Relaxed structures: Sr2MgO2I2

Biaxial strain was applied to Sr2MgO2I2 in the (001) plane. Positive strain is tensile. Indices refer to the conventional cell of the ordered crystal (C2/m). The atoms and the rest of the lattice relaxed, so that the only stress is the imposed one.

Sr2MgO2I2 (C2/m), relaxed in HSE06 (VASP):
{"group": "C2/m", "cell": {"a": 12.129, "b": 4.143, "c": 8.301, "beta": 121.95}, "sites": [["I", "4i", 0.0681, 0.5, 0.3347], ["Mg", "2a", 0, 0, 0], ["O", "4i", 0.1752, 0, 0.063], ["Sr", "4i", 0.2068, 0, 0.7974]]}

Sr2MgO2I2 (C2/m), -1% biaxial strain in the (001) plane, relaxed in HSE06 (VASP):
{"group": "C2/m", "cell": {"a": 12.007, "b": 4.103, "c": 8.349, "beta": 121.42}, "sites": [["I", "4i", 0.0685, 0.5, 0.3347], ["Mg", "2a", 0, 0, 0], ["O", "4i", 0.1759, 0, 0.0633], ["Sr", "4i", 0.2053, 0, 0.7971]]}

Sr2MgO2I2 (C2/m), -1% biaxial strain in the (001) plane, relaxed in PBEsol (Quantum ESPRESSO):
{"group": "C2/m", "cell": {"a": 11.963, "b": 4.041, "c": 8.148, "beta": 122.03}, "sites": [["I", "4i", 0.0713, 0.5, 0.3396], ["Mg", "2a", 0, 0, 0], ["O", "4i", 0.1779, 0, 0.065], ["Sr", "4i", 0.2023, 0, 0.7906]]}

Sr2MgO2I2 (C2/m), -1% biaxial strain in the (001) plane, relaxed in r2SCAN (VASP):
{"group": "C2/m", "cell": {"a": 12.044, "b": 4.103, "c": 8.286, "beta": 121.87}, "sites": [["I", "4i", 0.0698, 0.5, 0.3363], ["Mg", "2a", 0, 0, 0], ["O", "4i", 0.176, 0, 0.0639], ["Sr", "4i", 0.2038, 0, 0.7934]]}

Sr2MgO2I2 (C2/m), +1% biaxial strain in the (001) plane, relaxed in HSE06 (VASP):
{"group": "C2/m", "cell": {"a": 12.249, "b": 4.186, "c": 8.25, "beta": 122.48}, "sites": [["I", "4i", 0.068, 0.5, 0.3348], ["Mg", "2a", 0, 0, 0], ["O", "4i", 0.1744, 0, 0.0625], ["Sr", "4i", 0.2086, 0, 0.7978]]}

Sr2MgO2I2 (C2/m), +1% biaxial strain in the (001) plane, relaxed in PBEsol (Quantum ESPRESSO):
{"group": "C2/m", "cell": {"a": 12.205, "b": 4.123, "c": 8.074, "beta": 123.04}, "sites": [["I", "4i", 0.0701, 0.5, 0.3388], ["Mg", "2a", 0, 0, 0], ["O", "4i", 0.1765, 0, 0.0642], ["Sr", "4i", 0.2057, 0, 0.7919]]}

Sr2MgO2I2 (C2/m), +1% biaxial strain in the (001) plane, relaxed in r2SCAN (VASP):
{"group": "C2/m", "cell": {"a": 12.287, "b": 4.186, "c": 8.201, "beta": 122.91}, "sites": [["I", "4i", 0.069, 0.5, 0.336], ["Mg", "2a", 0, 0, 0], ["O", "4i", 0.1746, 0, 0.0631], ["Sr", "4i", 0.207, 0, 0.7944]]}

Sr2MgO2I2 (C2/m), +2% biaxial strain in the (001) plane, relaxed in HSE06 (VASP):
{"group": "C2/m", "cell": {"a": 12.37, "b": 4.227, "c": 8.208, "beta": 122.95}, "sites": [["I", "4i", 0.0678, 0.5, 0.3349], ["Mg", "2a", 0, 0, 0], ["O", "4i", 0.1736, 0, 0.0618], ["Sr", "4i", 0.2105, 0, 0.7985]]}

Sr2MgO2I2 (C2/m), +2% biaxial strain in the (001) plane, relaxed in PBEsol (Quantum ESPRESSO):
{"group": "C2/m", "cell": {"a": 12.325, "b": 4.164, "c": 8.036, "beta": 123.52}, "sites": [["I", "4i", 0.07, 0.5, 0.3388], ["Mg", "2a", 0, 0, 0], ["O", "4i", 0.1757, 0, 0.0635], ["Sr", "4i", 0.2076, 0, 0.7928]]}

Sr2MgO2I2 (C2/m), +2% biaxial strain in the (001) plane, relaxed in r2SCAN (VASP):
{"group": "C2/m", "cell": {"a": 12.409, "b": 4.228, "c": 8.16, "beta": 123.39}, "sites": [["I", "4i", 0.0688, 0.5, 0.3361], ["Mg", "2a", 0, 0, 0], ["O", "4i", 0.1737, 0, 0.0624], ["Sr", "4i", 0.209, 0, 0.7953]]}

Sr2MgO2I2 (C2/m), +2% biaxial strain in the (001) plane, other dimensions held, relaxed in HSE06 (VASP):
{"group": "C2/m", "cell": {"a": 12.37, "b": 4.227, "c": 8.35, "beta": 122.43}, "sites": [["I", "4i", 0.0662, 0.5, 0.3314], ["Mg", "2a", 0, 0, 0], ["O", "4i", 0.1734, 0, 0.0609], ["Sr", "4i", 0.2113, 0, 0.8024]]}

Sr2MgO2I2 (C2/m), +2% biaxial strain in the (001) plane, other dimensions held, relaxed in PBEsol (Quantum ESPRESSO):
{"group": "C2/m", "cell": {"a": 12.325, "b": 4.164, "c": 8.158, "beta": 123.05}, "sites": [["I", "4i", 0.0691, 0.5, 0.3369], ["Mg", "2a", 0, 0, 0], ["O", "4i", 0.1754, 0, 0.0626], ["Sr", "4i", 0.2082, 0, 0.7958]]}

Sr2MgO2I2 (C2/m), +2% biaxial strain in the (001) plane, other dimensions held, relaxed in r2SCAN (VASP):
{"group": "C2/m", "cell": {"a": 12.409, "b": 4.228, "c": 8.29, "beta": 122.91}, "sites": [["I", "4i", 0.0677, 0.5, 0.3337], ["Mg", "2a", 0, 0, 0], ["O", "4i", 0.1735, 0, 0.0615], ["Sr", "4i", 0.2096, 0, 0.7985]]}
